Relaxed structures: F-43m BAs(110) on Imma MgB7(010)

3 cells of BAs(110) on 1 of MgB7(010), with [1-1-2] along [100]; the film is strained by +1.7% and −2.3% in the plane and +0.1% along its normal. The learned potential PET-MAD placed the film on the substrate, for up to three pairs of terminations. DFT then relaxed up to 6 Å on each side of the interface, with the rest of the substrate held and the rest of the film rigid, and the same atoms of each slab alone.

The interface (42 As, 154 B and 16 Mg atoms), relaxed in r2SCAN+rVV10:
212
Lattice="5.9545 0 0 0 8.0925 0 0 0 57.6" pbc="T T F"
Mg 4.498 1.989 6.835
Mg 5.935 5.217 7.307
B 5.944 7.854 7.749
B 3 4.261 7.82
B 0.029 3.065 8.062
B 2.958 0.984 8.207
B 0.026 1.389 8.508
B 2.97 2.672 8.51
B 4.498 0.346 8.604
B 1.458 0.353 8.6
B 1.521 3.699 8.605
B 4.454 3.698 8.635
B 2.051 5.392 8.798
B 3.911 5.39 8.808
B 0.949 6.776 8.822
B 5.014 6.773 8.829
B 0.932 1.325 10.093
B 5.027 1.327 10.104
B 2.05 2.719 10.105
B 3.91 2.719 10.123
B 1.515 4.409 10.267
B 4.447 4.406 10.283
B 2.979 5.47 10.32
B 0.001 6.676 10.334
B 1.471 7.732 10.268
B 4.482 7.734 10.274
B 0.002 4.97 10.953
B 2.977 7.168 10.958
B 0.001 0.204 11.17
B 2.977 3.841 11.171
Mg 2.977 1.097 12.036
Mg 0 2.95 12.036
Mg 1.489 6.069 12.036
Mg 4.466 6.069 12.036
B 0 0.198 12.907
B 2.977 3.848 12.907
B 0 4.98 13.164
B 2.977 7.159 13.164
B 1.506 4.408 13.826
B 4.448 4.408 13.826
B 2.977 5.473 13.779
B 0 6.666 13.779
B 1.471 7.731 13.826
B 4.484 7.731 13.826
B 0.927 1.322 13.974
B 5.027 1.322 13.974
B 2.05 2.724 13.974
B 3.904 2.724 13.974
B 2.05 5.368 15.306
B 3.904 5.368 15.306
B 0.927 6.771 15.306
B 5.027 6.771 15.306
B 1.471 0.361 15.455
B 4.484 0.361 15.455
B 0 1.427 15.501
B 2.977 2.619 15.501
B 1.506 3.685 15.455
B 4.448 3.685 15.455
B 2.977 0.934 16.116
B 0 3.113 16.116
B 2.977 4.244 16.373
B 0 7.894 16.373
Mg 1.489 2.023 17.244
Mg 4.466 2.023 17.244
Mg 0 5.143 17.244
Mg 2.977 6.996 17.244
B 2.977 4.244 18.115
B 0 7.894 18.115
B 2.977 0.934 18.372
B 0 3.113 18.372
B 1.471 0.361 19.034
B 4.483 0.361 19.034
B 0 1.427 18.987
B 2.977 2.619 18.987
B 1.506 3.685 19.034
B 4.448 3.685 19.034
B 2.05 5.368 19.182
B 3.904 5.368 19.182
B 0.927 6.771 19.182
B 5.027 6.771 19.182
B 0.927 1.322 20.515
B 5.027 1.322 20.515
B 2.05 2.724 20.515
B 3.904 2.724 20.515
B 1.506 4.408 20.663
B 4.448 4.408 20.663
B 2.977 5.473 20.709
B 0 6.666 20.709
B 1.471 7.731 20.663
B 4.483 7.731 20.663
B 0 4.98 21.325
B 2.977 7.159 21.325
B 0 0.198 21.581
B 2.977 3.848 21.581
Mg 2.977 1.097 22.452
Mg 0 2.95 22.452
Mg 1.489 6.069 22.452
Mg 4.466 6.069 22.452
B 0.003 0.188 23.326
B 2.962 3.83 23.302
B 5.946 4.974 23.576
B 2.986 7.145 23.607
B 1.496 4.398 24.225
B 4.429 4.392 24.224
B 2.974 5.444 24.193
B 0.006 6.65 24.22
B 1.467 7.722 24.24
B 3.885 2.697 24.343
B 4.507 7.706 24.274
B 0.916 1.316 24.371
B 5.032 1.303 24.387
B 2.023 2.711 24.351
B 2.031 5.321 25.702
B 3.907 5.292 25.721
B 0.941 6.763 25.73
B 1.492 0.372 25.838
B 4.38 3.628 25.813
B 1.462 3.683 25.842
B 5.075 6.75 25.78
B 4.545 0.371 25.898
B 5.927 1.432 25.928
B 2.969 2.573 25.855
B 3.037 0.974 26.436
B 5.846 3.117 26.388
B 2.929 4.034 26.81
B 0.124 8.034 26.862
Mg 3.022 6.917 27.027
Mg 1.301 2.222 27.614
B 0.823 0.164 28.634
B 3.175 3.305 28.563
As 5.187 3.643 28.558
As 3.055 1.038 28.667
As 1.255 6.308 28.833
B 5.375 5.551 29.019
B 4.07 0.365 30.385
As 0.076 0.99 30.354
B 0.203 3.048 30.372
As 2.195 3.732 30.377
As 4.129 6.401 30.404
B 2.179 5.736 30.536
B 1.113 0.358 32.072
As 3.095 1.004 32.082
B 3.151 3.036 32.072
As 5.134 3.7 32.065
B 5.149 5.741 32.111
As 1.151 6.418 32.135
B 4.126 0.354 33.777
As 0.15 1.011 33.776
B 0.156 3.052 33.777
As 2.135 3.708 33.776
B 2.141 5.749 33.777
As 4.12 6.406 33.776
B 1.149 0.354 35.469
As 3.128 1.011 35.469
B 3.134 3.052 35.469
As 5.113 3.708 35.469
B 5.118 5.749 35.469
As 1.143 6.406 35.469
B 4.126 0.354 37.162
As 0.15 1.011 37.161
B 0.156 3.052 37.162
As 2.135 3.708 37.161
B 2.141 5.749 37.162
As 4.12 6.406 37.161
B 1.149 0.354 38.855
As 3.128 1.011 38.854
B 3.134 3.052 38.855
As 5.113 3.708 38.854
B 5.118 5.749 38.855
As 1.143 6.406 38.854
B 4.126 0.354 40.547
As 0.15 1.011 40.547
B 0.156 3.052 40.547
As 2.135 3.708 40.547
B 2.141 5.749 40.547
As 4.12 6.406 40.547
B 1.149 0.354 42.24
As 3.128 1.011 42.239
B 3.134 3.052 42.24
As 5.113 3.708 42.239
B 5.118 5.749 42.24
As 1.143 6.406 42.239
B 4.126 0.354 43.933
As 0.15 1.011 43.932
B 0.156 3.052 43.933
As 2.135 3.708 43.932
B 2.141 5.749 43.933
As 4.12 6.406 43.932
B 1.149 0.354 45.625
As 3.128 1.011 45.624
B 3.134 3.052 45.625
As 5.113 3.708 45.624
B 5.118 5.749 45.625
As 1.143 6.406 45.624
B 4.126 0.349 47.299
As 0.151 1.004 47.314
B 0.157 3.046 47.299
As 2.136 3.701 47.314
B 2.141 5.744 47.299
As 4.121 6.399 47.314
B 1.15 0.352 49.017
As 3.104 1.017 49.005
B 3.135 3.049 49.017
As 5.089 3.714 49.005
B 5.12 5.747 49.017
As 1.119 6.412 49.005
B 4.34 0.171 50.316
B 0.37 2.868 50.316
B 2.355 5.566 50.316
As 0.194 0.934 50.851
As 2.178 3.632 50.851
As 4.163 6.329 50.851

The strained slab of F-43m BAs(110) alone (42 As and 42 B atoms), relaxed in r2SCAN+rVV10:
84
Lattice="5.9545 0 0 0 8.0925 0 0 0 35.84" pbc="T T F"
As 3.153 0.901 6.759
As 5.138 3.598 6.759
As 1.169 6.296 6.759
B 1.342 0.134 7.302
B 3.327 2.832 7.302
B 5.311 5.529 7.302
B 4.104 0.329 8.605
As 0.105 0.993 8.615
B 0.134 3.026 8.605
As 2.09 3.69 8.615
B 2.119 5.723 8.605
As 4.074 6.388 8.615
B 1.13 0.324 10.318
As 3.105 0.984 10.298
B 3.115 3.021 10.319
As 5.09 3.682 10.297
B 5.1 5.718 10.318
As 1.121 6.379 10.298
B 4.101 0.331 11.995
As 0.125 0.987 11.995
B 0.131 3.029 11.995
As 2.11 3.685 11.995
B 2.116 5.726 11.995
As 4.095 6.382 11.995
B 1.123 0.331 13.688
As 3.102 0.987 13.687
B 3.108 3.029 13.688
As 5.087 3.685 13.687
B 5.093 5.726 13.688
As 1.118 6.382 13.687
B 4.101 0.331 15.381
As 0.125 0.987 15.38
B 0.131 3.029 15.381
As 2.11 3.685 15.38
B 2.116 5.726 15.381
As 4.095 6.382 15.38
B 1.123 0.331 17.073
As 3.102 0.987 17.073
B 3.108 3.029 17.073
As 5.087 3.685 17.073
B 5.093 5.726 17.073
As 1.118 6.382 17.073
B 4.101 0.331 18.766
As 0.125 0.987 18.765
B 0.131 3.029 18.766
As 2.11 3.685 18.765
B 2.116 5.726 18.766
As 4.095 6.382 18.765
B 1.123 0.331 20.459
As 3.102 0.987 20.458
B 3.108 3.029 20.459
As 5.087 3.685 20.458
B 5.093 5.726 20.459
As 1.118 6.382 20.458
B 4.101 0.331 22.151
As 0.125 0.987 22.15
B 0.131 3.029 22.151
As 2.11 3.685 22.15
B 2.116 5.726 22.151
As 4.095 6.382 22.15
B 1.123 0.331 23.844
As 3.102 0.987 23.843
B 3.108 3.029 23.844
As 5.087 3.685 23.843
B 5.093 5.726 23.844
As 1.118 6.382 23.843
B 4.101 0.326 25.518
As 0.126 0.981 25.533
B 0.131 3.023 25.518
As 2.11 3.678 25.533
B 2.116 5.721 25.518
As 4.095 6.376 25.533
B 1.125 0.329 27.236
As 3.079 0.994 27.223
B 3.11 3.026 27.236
As 5.064 3.691 27.223
B 5.094 5.724 27.236
As 1.094 6.388 27.223
B 4.314 0.148 28.535
B 0.345 2.845 28.535
B 2.329 5.543 28.535
As 0.168 0.911 29.07
As 2.153 3.609 29.07
As 4.138 6.306 29.07
